Relaxed structures from a DFT study of the intrinsic stacking fault on (111) in a random zinc-blende Cd0.917Zn0.083Te alloy

They can include metastable forms and reference structures, such as a clean host or a free molecule. Learned potentials proposed many of the starting structures, and made any amorphous part.

The alloy (Cd66Te72Zn6), relaxed in r2SCAN:
144
Lattice="13.83 -7.9848 0 0 15.9695 0 0 -2.6616 22.6009" pbc="T T T"
Cd 11.574 -6.64 0.423
Cd 2.237 1.345 0.41
Cd 13.827 5.339 0.437
Cd 4.627 -2.663 0.468
Cd 9.277 -2.663 0.498
Zn 13.815 -2.654 0.48
Cd 11.519 1.324 0.497
Cd 6.917 1.352 0.509
Cd 4.54 5.326 0.495
Cd 9.214 5.292 0.504
Cd 2.277 9.278 0.477
Cd 6.936 9.303 0.455
Te 13.804 -2.643 3.151
Te 11.537 -6.691 3.26
Te 9.249 -2.669 3.333
Te 4.646 -2.643 3.299
Te 2.323 1.336 3.255
Te 7.029 1.404 3.349
Te 11.396 1.413 3.339
Te 9.211 5.179 3.343
Te 4.57 5.338 3.329
Te 2.273 9.337 3.309
Te 6.929 9.284 3.291
Te 0.003 13.302 3.278
Cd 9.239 -5.353 4.249
Cd 2.312 -1.326 4.219
Cd 6.952 -1.291 4.248
Cd 11.552 -1.281 4.235
Cd 0.005 2.686 4.176
Cd 4.641 2.66 4.246
Zn 9.21 2.662 4.231
Cd 6.929 6.611 4.243
Cd 11.502 6.612 4.224
Cd 2.237 6.667 4.249
Cd 4.619 10.646 4.225
Cd 13.774 2.657 4.275
Te 9.211 2.658 6.901
Te 0.01 2.67 7.014
Te 9.248 -5.35 7.088
Te 2.311 -1.353 7.051
Te 6.951 -1.326 7.079
Te 11.663 -1.267 7.082
Te 13.808 2.53 7.12
Te 4.614 2.685 7.086
Te 11.527 6.631 7.055
Te 2.155 6.726 7.096
Te 6.888 6.662 7.074
Te 4.608 10.65 7.057
Cd 6.93 -4.003 8.007
Cd 11.552 -3.959 7.99
Cd 0.006 0.004 7.973
Cd 4.617 0 8.004
Cd 9.288 0.023 7.959
Zn 13.816 0.01 8.008
Cd 2.288 4.033 7.999
Cd 6.961 3.992 8.017
Cd 11.498 3.95 7.975
Cd 4.546 7.978 7.986
Cd 2.272 11.943 8.002
Cd 9.22 7.944 8.06
Te 13.797 0.026 10.685
Te 6.918 -4.021 10.84
Te 11.528 -4.02 10.821
Te 0.007 -0.003 10.807
Te 4.636 0.013 10.836
Te 9.249 0.014 10.8
Te 2.336 4.003 10.831
Te 11.395 4.051 10.818
Te 4.601 7.986 10.818
Te 2.269 11.994 10.834
Te 7.072 4.064 10.868
Te 9.227 7.818 10.902
Cd 0.004 5.358 11.721
Cd 2.269 9.308 11.736
Cd 11.511 -6.698 11.771
Cd 4.604 -2.665 11.781
Cd 9.226 -2.655 11.755
Cd 2.309 1.33 11.778
Cd 6.953 1.368 11.758
Cd 11.533 1.384 11.78
Cd 4.676 5.317 11.76
Zn 9.259 5.297 11.808
Cd 13.754 5.315 11.759
Cd 6.94 9.267 11.775
Te 9.364 5.245 14.507
Te 11.537 -6.65 14.607
Te 4.57 -2.674 14.621
Te 9.224 -2.624 14.595
Te 13.827 -2.615 14.566
Te 2.266 1.313 14.615
Te 6.905 1.327 14.593
Te 11.54 1.486 14.633
Te 4.643 5.308 14.599
Te 13.705 5.256 14.604
Te 2.298 9.317 14.58
Te 6.948 9.295 14.611
Cd 6.916 -3.988 15.536
Cd 11.534 -3.973 15.533
Cd 9.25 0.055 15.534
Cd 2.294 4.002 15.529
Cd 6.998 4.005 15.507
Zn 11.537 4.015 15.517
Cd 9.258 7.912 15.523
Cd 4.612 7.985 15.53
Cd 13.803 -8.047 15.575
Cd 4.592 0.003 15.56
Cd 13.809 0.039 15.563
Cd 2.233 11.977 15.563
Te 11.64 4.064 18.223
Te 6.954 4.015 18.348
Te 13.827 -8.137 18.417
Te 6.885 -3.979 18.373
Te 11.525 -4.019 18.371
Te 4.588 0.021 18.398
Te 9.234 0.023 18.371
Te 13.823 -0.024 18.397
Te 2.289 3.977 18.37
Te 4.591 8.008 18.367
Te 9.24 7.974 18.368
Te 2.177 12.045 18.409
Zn 13.799 5.299 19.249
Cd 11.563 -6.688 19.337
Cd 4.559 -2.656 19.32
Cd 9.217 -2.658 19.305
Cd 2.25 1.313 19.348
Cd 6.915 1.35 19.31
Cd 11.541 1.411 19.264
Cd 4.614 5.324 19.289
Cd 9.301 5.296 19.291
Cd 6.925 9.313 19.302
Cd 2.28 9.354 19.313
Cd 13.817 -2.69 19.372
Te 13.813 5.299 21.932
Te 9.209 -2.661 22.138
Te 11.523 1.323 22.103
Te 6.871 1.352 22.145
Te 4.608 5.324 22.124
Te 9.256 5.3 22.127
Te 2.31 9.295 22.142
Te 6.958 9.319 22.137
Te 11.649 -6.589 22.18
Te 13.804 -2.79 22.212
Te 4.597 -2.639 22.154
Te 2.159 1.405 22.188

The alloy (Cd66Te72Zn6), relaxed in r2SCAN:
144
Lattice="13.83 -7.9848 0 0 15.9695 0 2.305 1.3308 22.6031" pbc="T T T"
Cd 2.244 1.348 0.41
Cd 13.824 5.336 0.431
Cd 11.568 9.326 0.421
Cd 9.28 -2.657 0.495
Zn 13.822 -2.652 0.476
Cd 6.922 1.349 0.516
Cd 11.521 1.321 0.503
Cd 4.54 5.329 0.492
Cd 9.217 5.295 0.501
Cd 2.277 9.281 0.479
Cd 6.937 9.305 0.456
Cd 4.622 13.312 0.462
Te 13.806 -2.642 3.147
Te 9.248 -2.667 3.329
Te 2.321 1.333 3.253
Te 11.397 1.408 3.345
Te 9.209 5.176 3.34
Te 4.573 5.337 3.325
Te 13.83 5.313 3.274
Te 2.27 9.337 3.311
Te 6.926 9.285 3.292
Te 11.533 9.273 3.259
Te 4.643 13.324 3.293
Te 7.033 1.403 3.355
Cd 13.831 -5.299 4.166
Cd 6.947 -1.294 4.245
Cd 11.552 -1.288 4.24
Cd 4.639 2.657 4.237
Zn 9.216 2.663 4.239
Cd 6.93 6.612 4.244
Cd 11.499 6.605 4.224
Cd 2.24 6.664 4.245
Cd 4.615 10.645 4.228
Cd 9.238 10.618 4.242
Cd 2.31 14.638 4.216
Cd 13.771 2.657 4.282
Te 9.224 2.667 6.911
Te 13.837 -5.306 7.003
Te 2.312 14.616 7.048
Te 6.942 -1.324 7.075
Te 11.662 -1.27 7.087
Te 13.805 2.532 7.129
Te 4.608 2.685 7.075
Te 11.522 6.626 7.054
Te 2.161 6.725 7.091
Te 6.896 6.668 7.075
Te 9.249 10.633 7.082
Te 4.602 10.654 7.061
Cd 9.28 0.023 7.948
Cd 13.831 7.994 7.942
Cd 11.553 -3.962 8.006
Cd 4.612 0.005 8.008
Zn 13.822 0.005 7.999
Cd 2.287 4.032 7.997
Cd 6.955 3.99 7.996
Cd 11.507 3.957 8.017
Cd 4.551 7.979 7.984
Cd 2.267 11.947 8.014
Cd 6.926 11.969 8.003
Cd 9.227 7.962 8.057
Te 13.805 0.01 10.672
Te 11.53 -4.035 10.839
Te 4.625 0.02 10.84
Te 9.224 0.005 10.789
Te 2.333 3.992 10.828
Te 7.052 4.056 10.845
Te 4.602 7.98 10.818
Te 13.831 7.991 10.775
Te 6.915 11.95 10.836
Te 2.259 12.001 10.848
Te 11.408 4.068 10.864
Te 9.238 7.848 10.898
Cd 13.837 -2.637 11.729
Cd 11.527 1.359 11.728
Cd 2.268 9.306 11.725
Cd 9.227 -2.661 11.755
Cd 2.288 1.32 11.782
Cd 6.942 1.371 11.774
Cd 4.666 5.311 11.762
Zn 9.222 5.317 11.759
Cd 13.772 5.36 11.806
Cd 6.936 9.271 11.775
Cd 11.536 9.262 11.823
Cd 4.604 13.309 11.777
Te 9.21 5.314 14.439
Te 9.256 -2.677 14.595
Te 13.848 -2.649 14.574
Te 2.183 1.259 14.623
Te 6.884 1.32 14.612
Te 11.543 1.358 14.571
Te 4.581 5.299 14.602
Te 2.292 9.339 14.568
Te 6.942 9.3 14.611
Te 4.612 13.315 14.615
Te 13.83 5.484 14.657
Te 11.67 9.24 14.669
Cd 11.57 -4.023 15.549
Cd 9.231 0.006 15.524
Cd 6.928 4.006 15.523
Cd 11.522 4.046 15.495
Cd 9.275 7.949 15.505
Cd 4.596 7.983 15.528
Cd 2.276 12.004 15.544
Cd 6.931 11.979 15.543
Cd 4.549 0.013 15.577
Cd 13.836 0.008 15.551
Cd 2.279 3.936 15.564
Zn 13.86 7.998 15.576
Te 11.526 4.017 18.34
Te 9.25 7.986 18.347
Te 13.961 8.048 18.266
Te 11.549 -3.992 18.39
Te 9.193 0.014 18.363
Te 13.827 -0.027 18.383
Te 4.492 0.072 18.421
Te 2.303 3.842 18.41
Te 6.903 4.018 18.366
Te 4.593 7.967 18.369
Te 2.3 11.948 18.385
Te 6.905 11.997 18.378
Cd 9.231 -2.656 19.315
Zn 2.287 1.313 19.266
Cd 6.876 1.349 19.312
Cd 11.517 1.344 19.298
Cd 4.563 5.3 19.337
Cd 9.219 5.33 19.327
Cd 13.84 5.38 19.261
Cd 6.918 9.309 19.29
Cd 11.597 9.284 19.276
Cd 4.584 13.343 19.307
Cd 13.877 -2.694 19.353
Cd 2.293 9.289 19.372
Te 2.293 1.311 21.945
Te 9.262 -2.653 22.146
Te 11.516 1.336 22.133
Te 6.909 1.36 22.148
Te 13.826 5.308 22.102
Te 6.913 9.319 22.126
Te 11.556 9.293 22.119
Te 4.614 13.288 22.139
Te 13.958 -2.596 22.191
Te 9.177 5.341 22.154
Te 4.469 5.398 22.179
Te 2.281 9.189 22.213

The alloy (Cd66Te72Zn6), relaxed in r2SCAN:
144
Lattice="13.83 -7.9848 0 0 15.9695 0 -2.305 1.3308 22.6019" pbc="T T T"
Cd 11.572 -6.643 0.42
Cd 2.238 1.344 0.414
Cd 0 13.324 0.435
Cd 4.617 -2.664 0.465
Cd 9.277 -2.657 0.49
Cd 6.92 1.35 0.515
Cd 11.519 1.319 0.503
Zn -0.011 5.336 0.48
Cd 4.542 5.322 0.489
Cd 9.214 5.292 0.5
Cd 2.27 9.282 0.485
Cd 6.942 9.301 0.451
Te -0.021 5.344 3.15
Te 9.25 -2.664 3.324
Te 4.641 -2.646 3.296
Te 2.325 1.333 3.258
Te 11.398 1.411 3.345
Te 9.213 5.178 3.34
Te 4.571 5.332 3.323
Te 2.268 9.339 3.316
Te 6.931 9.282 3.288
Te 11.539 9.273 3.258
Te 0.007 13.298 3.277
Te 7.033 1.402 3.356
Cd 2.311 -1.328 4.228
Cd 6.948 -1.297 4.245
Cd 11.554 -1.285 4.237
Cd 0.005 2.686 4.169
Cd 4.643 2.656 4.248
Zn 9.214 2.664 4.237
Cd 6.927 6.607 4.234
Cd 11.506 6.606 4.223
Cd 2.244 6.666 4.249
Cd 4.621 10.642 4.223
Cd 9.241 10.621 4.233
Cd -0.06 10.643 4.29
Te 9.216 2.666 6.909
Te 0.008 2.677 7.007
Te 9.248 -5.333 7.071
Te 6.939 -1.331 7.076
Te 11.663 -1.264 7.083
Te 4.612 2.687 7.088
Te 11.529 6.628 7.054
Te 2.164 6.733 7.096
Te 6.881 6.661 7.064
Te -0.034 10.523 7.137
Te 4.605 10.654 7.055
Te 2.306 14.622 7.06
Cd 9.277 0.021 7.94
Cd 11.553 -3.957 7.992
Cd -0.001 0.015 7.975
Cd 4.614 0.004 8.011
Cd 2.285 4.038 7.995
Cd 6.96 3.994 8.017
Cd 11.489 3.961 8.02
Zn -0.008 7.994 8.003
Cd 4.553 7.987 7.997
Cd 9.215 7.957 8.012
Cd 2.27 11.945 8.004
Cd 6.927 11.961 8.011
Te -0.021 7.999 10.677
Te 11.529 -4.025 10.823
Te -0.003 0.016 10.81
Te 4.634 0.018 10.845
Te 9.227 0.001 10.779
Te 2.332 4.008 10.826
Te 9.219 7.841 10.85
Te 4.62 7.997 10.832
Te 6.922 11.932 10.846
Te 2.273 11.993 10.836
Te 7.07 4.069 10.868
Te 11.38 4.07 10.868
Cd 11.524 1.36 11.722
Cd 0 5.351 11.736
Cd 2.274 9.305 11.735
Cd 9.228 -2.662 11.752
Cd 2.306 1.338 11.782
Cd 6.954 1.374 11.767
Cd 4.672 5.321 11.75
Zn 9.225 5.356 11.809
Cd 6.962 9.262 11.821
Cd 11.487 9.267 11.776
Cd -0.063 13.319 11.76
Cd 4.614 13.303 11.774
Te 9.228 5.476 14.507
Te 9.235 -2.657 14.593
Te 2.267 1.319 14.619
Te 6.926 1.36 14.604
Te 11.534 1.356 14.563
Te -0.034 5.315 14.582
Te 4.605 5.312 14.588
Te 11.405 9.248 14.617
Te 2.322 9.294 14.578
Te -0.001 13.317 14.6
Te 4.644 13.284 14.611
Te 7.059 9.235 14.667
Cd 4.609 0.001 15.537
Cd 9.238 0.011 15.535
Cd 2.284 3.998 15.548
Cd 11.48 4.034 15.506
Cd 6.966 4.053 15.508
Cd -0.004 7.985 15.548
Cd 4.657 7.98 15.53
Zn 9.255 7.97 15.532
Cd 2.311 11.965 15.53
Cd 11.507 -4.044 15.564
Cd 6.96 11.936 15.563
Cd -0.067 15.977 15.575
Te 9.351 8.032 18.233
Te 6.937 4.021 18.349
Te 11.523 -4.148 18.408
Te 6.939 -3.995 18.401
Te 4.582 0.014 18.374
Te 9.222 -0.028 18.372
Te 2.281 4.013 18.388
Te 11.513 3.965 18.353
Te -0.016 7.964 18.382
Te 4.634 8.001 18.368
Te 2.289 11.994 18.368
Te -0.119 16.036 18.418
Cd 4.613 -2.66 19.314
Cd 9.271 -2.692 19.349
Cd 2.261 1.341 19.324
Cd 6.916 1.343 19.294
Cd 4.613 5.331 19.308
Cd 9.245 5.383 19.277
Cd 2.301 9.318 19.307
Cd 7.001 9.278 19.273
Zn 11.502 9.287 19.251
Cd -0.035 13.335 19.296
Cd 11.51 1.311 19.364
Cd -0.057 5.297 19.352
Te 11.51 9.293 21.934
Te 4.648 -2.655 22.145
Te 6.905 1.337 22.129
Te 4.568 5.338 22.143
Te 9.221 5.31 22.111
Te 2.299 9.318 22.138
Te 6.952 9.289 22.116
Te 0 13.284 22.129
Te 9.347 -2.595 22.188
Te 11.498 1.206 22.207
Te 2.295 1.355 22.157
Te -0.146 5.396 22.189

The alloy (Cd66Te72Zn6), relaxed in r2SCAN:
144
Lattice="13.83 -7.9848 0 0 15.9695 0 2.305 1.3308 22.6038" pbc="T T T"
Cd 2.267 1.363 0.436
Cd 13.816 5.335 0.436
Cd 11.563 9.321 0.421
Cd 9.279 -2.664 0.492
Zn 13.822 -2.656 0.475
Cd 11.516 1.316 0.501
Cd 6.933 1.362 0.506
Cd 4.556 5.328 0.478
Cd 9.219 5.296 0.51
Cd 2.268 9.281 0.475
Cd 6.932 9.301 0.459
Cd 4.618 13.316 0.458
Te 13.808 -2.645 3.145
Te 9.251 -2.667 3.325
Te 2.332 1.34 3.275
Te 7.037 1.409 3.346
Te 11.399 1.408 3.343
Te 9.213 5.179 3.345
Te 4.58 5.336 3.313
Te 13.831 5.312 3.279
Te 2.27 9.339 3.307
Te 6.926 9.285 3.295
Te 11.532 9.275 3.261
Te 4.641 13.328 3.29
Cd 13.831 -5.299 4.172
Cd 6.95 -1.291 4.231
Cd 11.554 -1.288 4.237
Zn 9.217 2.663 4.237
Cd 6.93 6.612 4.243
Cd 11.503 6.61 4.229
Cd 2.246 6.664 4.231
Cd 4.615 10.648 4.225
Cd 9.237 10.62 4.245
Cd 2.309 14.64 4.221
Cd 4.653 2.665 4.252
Cd 13.772 2.656 4.284
Te 9.219 2.663 6.909
Te 13.836 -5.311 7.011
Te 6.944 -1.328 7.061
Te 11.659 -1.275 7.084
Te 13.802 2.53 7.13
Te 4.621 2.691 7.089
Te 11.524 6.628 7.06
Te 2.16 6.728 7.076
Te 6.889 6.664 7.074
Te 9.243 10.632 7.084
Te 4.597 10.655 7.058
Te 2.307 14.62 7.054
Cd 9.278 0.019 7.945
Cd 11.55 -3.965 8.006
Cd 4.619 0.002 7.996
Zn 13.82 0 7.994
Cd 2.289 4.039 7.983
Cd 6.968 3.996 8.023
Cd 11.499 3.955 8.008
Cd 4.546 7.98 7.982
Cd 9.22 7.958 8.047
Cd 13.83 7.994 7.971
Cd 2.263 11.949 8.013
Cd 6.92 11.97 8.003
Te 13.809 0.003 10.667
Te 11.525 -4.035 10.84
Te 4.646 0.015 10.828
Te 9.226 0.004 10.785
Te 2.341 4.015 10.813
Te 4.601 7.981 10.815
Te 13.834 7.995 10.805
Te 2.257 12.003 10.848
Te 6.908 11.955 10.836
Te 7.084 4.071 10.875
Te 11.402 4.059 10.854
Te 9.227 7.847 10.888
Cd 13.833 -2.644 11.728
Cd 2.318 1.341 11.735
Cd 11.532 1.353 11.716
Cd 2.268 9.307 11.714
Cd 9.222 -2.659 11.752
Cd 6.949 1.378 11.772
Cd 4.682 5.31 11.758
Zn 9.256 5.338 11.8
Cd 13.759 5.342 11.795
Cd 6.933 9.276 11.767
Cd 11.513 9.263 11.813
Cd 4.598 13.31 11.782
Te 9.346 5.394 14.485
Te 9.222 -2.685 14.587
Te 13.826 -2.699 14.568
Te 2.313 1.341 14.564
Te 11.538 1.315 14.553
Te 6.927 1.353 14.606
Te 4.643 5.312 14.593
Te 13.708 5.397 14.64
Te 2.266 9.323 14.551
Te 6.903 9.313 14.599
Te 4.565 13.322 14.616
Te 11.537 9.182 14.653
Cd 6.912 -1.332 15.532
Cd 11.533 -1.345 15.536
Cd 9.256 2.722 15.478
Cd 13.807 2.695 15.535
Cd 2.306 6.649 15.493
Cd 6.983 6.63 15.507
Zn 11.506 6.644 15.485
Cd 4.576 10.638 15.534
Cd 9.239 10.608 15.537
Cd 13.832 -5.366 15.571
Cd 4.601 2.655 15.586
Cd 2.246 14.67 15.564
Te 11.499 6.639 18.173
Te 9.204 2.662 18.324
Te 2.304 6.666 18.329
Te 13.953 -5.386 18.421
Te 11.564 -1.353 18.373
Te 6.922 -1.33 18.37
Te 4.487 2.6 18.43
Te 13.844 2.685 18.371
Te 6.889 6.621 18.351
Te 9.247 10.63 18.373
Te 4.582 10.661 18.376
Te 2.297 14.788 18.408
Cd 9.235 -2.666 19.315
Cd 13.879 -2.689 19.344
Zn 2.303 1.333 19.308
Cd 6.886 1.346 19.31
Cd 11.522 1.336 19.289
Cd 4.566 5.3 19.335
Cd 9.232 5.329 19.282
Cd 13.811 5.383 19.254
Cd 6.907 9.304 19.285
Cd 11.574 9.264 19.266
Cd 4.582 13.345 19.304
Cd 2.294 9.3 19.364
Te 2.315 1.323 21.987
Te 9.258 -2.656 22.15
Te 11.515 1.328 22.129
Te 9.192 5.348 22.12
Te 13.819 5.304 22.101
Te 6.907 9.322 22.126
Te 11.549 9.287 22.117
Te 4.607 13.29 22.139
Te 13.959 -2.601 22.186
Te 6.918 1.367 22.15
Te 4.475 5.403 22.18
Te 2.276 9.184 22.208

The alloy (Cd66Te72Zn6), relaxed in r2SCAN:
144
Lattice="13.83 -7.9848 0 0 15.9695 0 -2.305 1.3308 22.6024" pbc="T T T"
Cd 11.585 -6.655 0.413
Cd 2.251 1.344 0.426
Cd 4.604 13.309 0.447
Cd 9.278 -2.665 0.489
Cd 11.525 1.311 0.51
Cd 6.933 1.353 0.508
Zn -0.009 5.327 0.476
Cd 4.546 5.325 0.49
Cd 9.226 5.29 0.495
Cd 2.262 9.291 0.462
Cd 6.923 9.31 0.479
Cd 0.003 13.321 0.455
Te -0.023 5.342 3.146
Te 9.25 -2.669 3.324
Te 4.636 -2.646 3.282
Te 2.328 1.336 3.268
Te 7.035 1.404 3.348
Te 11.398 1.408 3.35
Te 9.215 5.176 3.338
Te 4.575 5.335 3.323
Te 2.266 9.343 3.297
Te 6.922 9.286 3.311
Te 11.542 9.274 3.254
Te 0.006 13.299 3.291
Cd 2.316 -1.328 4.231
Cd 6.944 -1.297 4.228
Cd 11.553 -1.29 4.237
Cd 0.005 2.687 4.174
Cd 4.65 2.66 4.25
Zn 9.214 2.663 4.238
Cd 6.932 6.606 4.242
Cd 11.501 6.611 4.226
Cd 2.243 6.671 4.232
Cd 4.607 10.649 4.229
Cd 9.244 10.617 4.238
Cd -0.057 10.64 4.288
Te 9.218 2.663 6.91
Te 0.012 2.674 7.012
Te 9.251 -5.339 7.078
Te 6.941 -1.327 7.059
Te 11.664 -1.273 7.083
Te 4.625 2.69 7.089
Te 11.529 6.632 7.057
Te 2.164 6.729 7.078
Te 6.888 6.661 7.074
Te -0.025 10.516 7.133
Te 4.594 10.658 7.061
Te 2.314 14.618 7.062
Cd 9.279 0.016 7.938
Cd 11.555 -3.964 8.002
Cd 0.006 0.009 7.973
Cd 4.621 0.006 8.007
Cd 2.294 4.038 7.985
Cd 6.97 3.996 8.032
Cd 11.5 3.958 8.001
Zn -0.005 7.986 7.996
Cd 4.548 7.984 7.986
Cd 9.22 7.955 8.039
Cd 2.262 11.949 8.029
Cd 6.926 11.968 7.991
Te -0.018 7.99 10.668
Te 11.526 -4.031 10.836
Te 0.006 0.009 10.807
Te 4.637 0.024 10.839
Te 9.225 -0.004 10.778
Te 2.342 4.012 10.816
Te 11.395 4.063 10.847
Te 4.599 7.993 10.819
Te 6.907 11.955 10.823
Te 7.081 4.073 10.885
Te 9.219 7.842 10.88
Te 2.247 12.004 10.864
Cd 11.528 1.356 11.697
Cd 0.007 5.343 11.725
Cd 2.265 9.308 11.736
Cd 4.601 -2.658 11.769
Cd 9.218 -2.667 11.75
Cd 2.308 1.345 11.766
Cd 6.956 1.374 11.767
Cd 4.678 5.323 11.753
Zn 9.258 5.339 11.809
Cd 6.937 9.282 11.769
Cd 11.504 9.261 11.782
Cd -0.086 13.329 11.805
Te 11.537 1.323 14.532
Te 9.36 5.399 14.499
Te 9.219 -2.703 14.587
Te 2.296 1.348 14.598
Te 6.949 1.343 14.599
Te 0.001 5.292 14.566
Te 4.638 5.337 14.587
Te 11.523 9.184 14.62
Te 2.264 9.323 14.576
Te 6.922 9.325 14.6
Te 4.581 13.321 14.602
Te -0.144 13.386 14.651
Cd 6.922 -1.339 15.543
Cd 11.526 -1.338 15.494
Cd 4.623 2.668 15.531
Cd 9.267 2.723 15.489
Cd 2.3 6.649 15.535
Cd 6.992 6.638 15.49
Zn 11.503 6.679 15.521
Cd 4.59 10.641 15.525
Cd -0.037 10.683 15.542
Cd 2.248 14.647 15.533
Cd -0.041 2.628 15.567
Cd 9.258 10.603 15.577
Te 11.507 6.794 18.225
Te 11.523 -1.316 18.328
Te 9.241 2.692 18.336
Te 6.92 6.636 18.332
Te 9.341 -5.387 18.423
Te 6.952 -1.357 18.381
Te -0.128 2.603 18.415
Te 4.588 2.647 18.366
Te 2.267 6.625 18.374
Te 4.633 10.623 18.364
Te -0.025 10.665 18.379
Te 2.307 14.636 18.369
Zn 11.523 9.283 19.249
Cd 9.273 -2.69 19.343
Cd 2.257 1.335 19.316
Cd 6.931 1.336 19.288
Cd -0.055 5.298 19.345
Cd 4.606 5.319 19.304
Cd 9.269 5.371 19.274
Cd 2.297 9.311 19.301
Cd 6.963 9.293 19.308
Cd 4.621 13.294 19.313
Cd -0.066 13.366 19.254
Cd 11.509 1.322 19.352
Te 11.535 9.281 21.941
Te 4.644 -2.656 22.149
Te 6.914 1.33 22.129
Te 4.574 5.344 22.142
Te 9.234 5.3 22.113
Te 2.295 9.321 22.139
Te 6.936 9.3 22.149
Te -0.013 13.293 22.098
Te 9.35 -2.604 22.186
Te 11.496 1.196 22.198
Te 2.304 1.362 22.155
Te -0.14 5.393 22.188

The alloy (Cd66Te72Zn6), relaxed in r2SCAN:
144
Lattice="13.83 -7.9848 0 0 15.9695 0 0 -2.6616 22.6021" pbc="T T T"
Cd 11.571 -6.634 0.438
Cd 2.243 1.357 0.424
Cd 13.821 5.356 0.432
Cd 4.617 -2.656 0.461
Cd 9.284 -2.675 0.475
Zn 13.813 -2.663 0.464
Cd 11.52 1.307 0.519
Cd 6.925 1.357 0.512
Cd 4.548 5.334 0.485
Cd 9.218 5.305 0.498
Cd 2.268 9.283 0.477
Cd 6.931 9.311 0.468
Te 13.8 -2.647 3.136
Te 11.536 -6.692 3.271
Te 9.252 -2.673 3.312
Te 4.641 -2.645 3.293
Te 2.327 1.338 3.267
Te 9.21 5.181 3.34
Te 4.573 5.337 3.319
Te 2.267 9.339 3.308
Te 6.925 9.285 3.302
Te 0.003 13.305 3.275
Te 7.033 1.406 3.351
Te 11.396 1.405 3.357
Cd 9.237 -5.348 4.248
Cd 2.312 -1.328 4.224
Cd 6.954 -1.296 4.228
Cd 11.55 -1.294 4.24
Cd 0.005 2.689 4.177
Cd 4.647 2.663 4.249
Zn 9.212 2.666 4.237
Cd 6.927 6.609 4.245
Cd 11.501 6.608 4.227
Cd 2.236 6.662 4.231
Cd 4.612 10.646 4.229
Cd 13.772 2.663 4.28
Te 9.215 2.666 6.91
Te 0.01 2.68 7.015
Te 9.246 -5.336 7.086
Te 2.31 -1.349 7.056
Te 6.948 -1.326 7.059
Te 11.662 -1.276 7.086
Te 13.803 2.535 7.126
Te 4.623 2.694 7.089
Te 11.527 6.631 7.058
Te 2.16 6.727 7.077
Te 6.885 6.665 7.076
Te 4.599 10.657 7.061
Cd 9.282 0.02 7.943
Cd 6.923 -3.997 8.003
Cd 11.552 -3.966 8.014
Cd 0.003 0.014 7.968
Cd 4.622 0.005 7.993
Zn 13.822 0.006 7.99
Cd 2.294 4.039 7.994
Cd 6.968 4 8.033
Cd 11.497 3.956 8.001
Cd 4.542 7.983 7.986
Cd 9.22 7.956 8.041
Cd 2.265 11.948 8.016
Te 13.811 0.008 10.662
Te 6.909 -4.015 10.836
Te 11.527 -4.045 10.849
Te 0.005 0.013 10.802
Te 4.647 0.014 10.825
Te 9.234 -0.003 10.783
Te 2.344 4.004 10.824
Te 11.395 4.053 10.847
Te 4.593 7.984 10.819
Te 7.083 4.073 10.886
Te 9.221 7.838 10.881
Te 2.257 11.996 10.85
Cd 11.536 1.352 11.72
Cd 0.006 5.347 11.712
Cd 2.263 9.304 11.739
Cd 11.504 -6.724 11.81
Cd 4.597 -2.659 11.777
Cd 9.225 -2.665 11.756
Cd 2.321 1.328 11.756
Cd 6.957 1.372 11.759
Cd 4.679 5.316 11.765
Zn 9.261 5.337 11.811
Cd 13.753 5.34 11.767
Cd 6.932 9.274 11.76
Te 0.001 5.308 14.55
Te 9.366 5.397 14.501
Te 9.225 -2.69 14.593
Te 4.566 -2.643 14.611
Te 2.315 1.32 14.587
Te 6.943 1.345 14.59
Te 11.551 1.321 14.558
Te 4.642 5.331 14.6
Te 13.705 5.395 14.61
Te 2.259 9.324 14.579
Te 6.911 9.314 14.589
Te 11.523 -6.815 14.651
Cd 9.244 -5.367 15.544
Cd 13.81 -5.354 15.491
Cd 6.914 -1.335 15.53
Cd 11.534 -1.342 15.534
Cd 4.619 2.66 15.545
Cd 9.263 2.721 15.473
Cd 2.301 6.648 15.537
Cd 6.998 6.634 15.502
Zn 11.536 6.627 15.533
Cd 4.587 10.643 15.518
Cd 2.232 -1.334 15.578
Cd 13.804 2.72 15.555
Te 11.635 6.584 18.242
Te 13.823 -5.305 18.327
Te 9.216 2.666 18.319
Te 6.956 6.629 18.344
Te 9.258 -5.348 18.381
Te 2.175 -1.39 18.424
Te 6.891 -1.341 18.367
Te 11.539 -1.305 18.372
Te 4.57 2.634 18.381
Te 13.828 2.809 18.398
Te 2.283 6.672 18.377
Te 4.615 10.643 18.358
Cd 11.575 -6.724 19.29
Cd 4.565 -2.66 19.32
Cd 9.225 -2.661 19.303
Cd 2.244 1.306 19.339
Cd 6.913 1.335 19.302
Cd 11.54 1.38 19.294
Cd 4.614 5.324 19.288
Cd 9.296 5.324 19.287
Zn 13.798 5.34 19.251
Cd 6.927 9.299 19.298
Cd 2.28 9.356 19.305
Cd 13.819 -2.67 19.364
Te 13.816 5.325 21.942
Te 11.653 -6.601 22.145
Te 9.211 -2.664 22.14
Te 11.524 1.306 22.132
Te 6.879 1.354 22.141
Te 4.605 5.336 22.129
Te 9.252 5.318 22.129
Te 2.299 9.301 22.139
Te 6.948 9.322 22.137
Te 13.801 -2.795 22.208
Te 4.6 -2.628 22.158
Te 2.166 1.41 22.183
